Relaxed point defects in TaNb2Si2 (P4/mbm)

Each is one defect in a periodic cell, named by the atoms that it adds and removes. Nearby atoms may have rearranged, and its site needn't be the most stable one. Unless it was free, the lattice is the bulk crystal's, which may come from another functional.

One Ta vacancy (Nb24Si24Ta11), relaxed in r2SCAN:
59
Lattice="6.7111 6.7111 0 -6.7111 6.7111 0 0 0 10.4982" pbc="T T T"
Si 0.799 2.398 0
Ta -3.356 3.356 0
Ta 3.356 3.356 0
Si -0.842 4.195 0
Si -4.313 5.912 0
Si 2.516 5.869 0
Ta 0 6.711 0
Si 4.313 7.51 0
Si -2.516 7.553 0
Si 0.842 9.227 0
Si -0.799 11.024 0
Nb 1.153 4.506 1.735
Nb -2.206 5.558 1.735
Nb 2.206 7.864 1.735
Nb -1.153 8.917 1.735
Nb -1.172 2.222 1.76
Nb 4.489 5.539 1.76
Nb -4.489 7.884 1.76
Nb 1.172 11.2 1.76
Si 0.845 2.498 3.494
Ta -3.356 3.356 3.484
Ta 3.356 3.356 3.484
Si -0.855 4.213 3.489
Si -4.214 5.866 3.494
Si 2.498 5.856 3.489
Ta 0 6.711 3.49
Si -2.498 7.566 3.489
Si 4.214 7.557 3.494
Si 0.855 9.21 3.489
Si -0.845 10.925 3.494
Ta 0 0 3.558
Nb -1.166 2.208 5.249
Nb 1.155 4.515 5.249
Nb 4.503 5.545 5.249
Nb -2.196 5.556 5.249
Nb -4.503 7.877 5.249
Nb 2.196 7.866 5.249
Nb -1.155 8.907 5.249
Nb 1.166 11.214 5.249
Ta 0 0 6.94
Si 0.845 2.498 7.005
Ta -3.356 3.356 7.014
Ta 3.356 3.356 7.014
Si -0.855 4.213 7.009
Si -4.214 5.866 7.005
Si 2.498 5.856 7.009
Ta 0 6.711 7.009
Si -2.498 7.566 7.009
Si 4.214 7.557 7.005
Si 0.855 9.21 7.009
Si -0.845 10.925 7.005
Nb -1.172 2.222 8.738
Nb 4.489 5.539 8.738
Nb -4.489 7.884 8.738
Nb 1.172 11.2 8.738
Nb 1.153 4.506 8.764
Nb -2.206 5.558 8.764
Nb 2.206 7.864 8.764
Nb -1.153 8.917 8.764

One Nb vacancy (Nb23Si24Ta12), relaxed in r2SCAN:
59
Lattice="6.7111 6.7111 0 -6.7111 6.7111 0 0 0 10.4982" pbc="T T T"
Ta -0.001 6.717 0.011
Ta -3.349 10.065 0.011
Si 0.869 2.552 0.088
Si -0.803 4.224 0.088
Si 2.424 5.78 0.161
Nb -1.206 2.15 1.75
Nb -2.215 5.589 1.75
Nb 4.541 5.558 1.75
Nb -4.478 7.851 1.75
Nb 2.202 7.896 1.75
Nb -1.147 8.92 1.75
Nb 1.159 11.225 1.75
Si 2.424 5.78 3.338
Si 0.869 2.552 3.412
Si -0.803 4.224 3.412
Ta 0 0.019 3.518
Ta -3.336 3.356 3.518
Si -4.211 5.856 3.51
Ta -0.001 6.717 3.489
Si 4.176 7.531 3.52
Si -2.496 7.571 3.513
Si 0.857 9.221 3.506
Ta -3.349 10.065 3.489
Si -0.845 10.923 3.506
Nb -1.153 2.202 5.236
Nb 1.158 4.514 5.225
Nb -2.199 5.547 5.244
Nb 4.502 5.549 5.246
Nb -4.52 7.868 5.244
Nb 2.193 7.857 5.246
Nb -1.15 8.917 5.25
Nb 1.152 11.219 5.253
Si 0.848 2.502 6.999
Ta 3.35 3.355 6.999
Si -0.854 4.203 6.999
Si -4.206 5.86 6.999
Si 2.5 5.855 6.999
Ta -0.001 6.705 6.999
Ta 6.701 6.715 6.999
Si -2.503 7.564 6.999
Si 4.211 7.566 6.999
Si 0.856 9.211 6.999
Ta 3.359 10.057 6.999
Si -0.856 10.923 6.999
Nb -1.15 8.917 8.747
Nb 1.152 11.219 8.744
Nb -1.153 2.202 8.762
Nb 1.158 4.514 8.773
Nb -2.199 5.547 8.754
Nb 4.502 5.549 8.752
Nb -4.52 7.868 8.754
Nb 2.193 7.857 8.752
Ta 0 0.019 10.48
Ta -3.336 3.356 10.48
Si -4.211 5.856 10.488
Si 4.176 7.531 10.478
Si -2.496 7.571 10.485
Si 0.857 9.221 10.491
Si -0.845 10.923 10.491

One Si vacancy (Nb24Si23Ta12), relaxed in r2SCAN:
59
Lattice="6.7111 6.7111 0 -6.7111 6.7111 0 0 0 10.4982" pbc="T T T"
Si 0.862 2.513 0
Ta 3.339 3.411 0
Si -0.842 4.217 0
Si -4.209 5.857 0
Ta 0.055 6.694 0
Ta 6.694 6.723 0
Si 4.093 7.449 0
Si -2.492 7.575 0
Si 0.86 9.209 0
Ta 3.368 10.05 0
Si -0.858 10.927 0
Nb -1.174 2.182 1.727
Nb 1.142 4.497 1.737
Nb -2.205 5.567 1.742
Nb -4.5 7.862 1.742
Nb -1.156 8.911 1.744
Nb 1.16 11.227 1.746
Nb 4.543 5.541 1.757
Nb 2.185 7.898 1.757
Si 2.503 5.859 3.442
Si 0.854 2.514 3.484
Ta 3.359 3.365 3.484
Si -0.842 4.21 3.484
Si -4.21 5.857 3.496
Ta 0.01 6.715 3.484
Ta 6.701 6.717 3.484
Si -2.5 7.567 3.497
Si 4.206 7.562 3.502
Si 0.859 9.221 3.5
Ta 3.361 10.056 3.484
Si -0.846 10.925 3.5
Nb -1.149 2.207 5.249
Nb 1.168 4.523 5.249
Nb -2.195 5.554 5.249
Nb 4.497 5.551 5.249
Nb -4.513 7.872 5.249
Nb 2.196 7.853 5.249
Nb -1.153 8.913 5.249
Nb 1.155 11.221 5.249
Si 0.854 2.514 7.015
Ta 3.359 3.365 7.014
Si -0.842 4.21 7.015
Si -4.21 5.857 7.002
Ta 0.01 6.715 7.014
Ta 6.701 6.717 7.014
Si -2.5 7.567 7.001
Si 4.206 7.562 6.996
Si 0.859 9.221 6.998
Ta 3.361 10.056 7.014
Si -0.846 10.925 6.998
Si 2.503 5.859 7.056
Nb 4.543 5.541 8.742
Nb 2.185 7.898 8.742
Nb -1.174 2.182 8.771
Nb 1.142 4.497 8.761
Nb -2.205 5.567 8.756
Nb -4.5 7.862 8.756
Nb -1.156 8.911 8.754
Nb 1.16 11.227 8.752
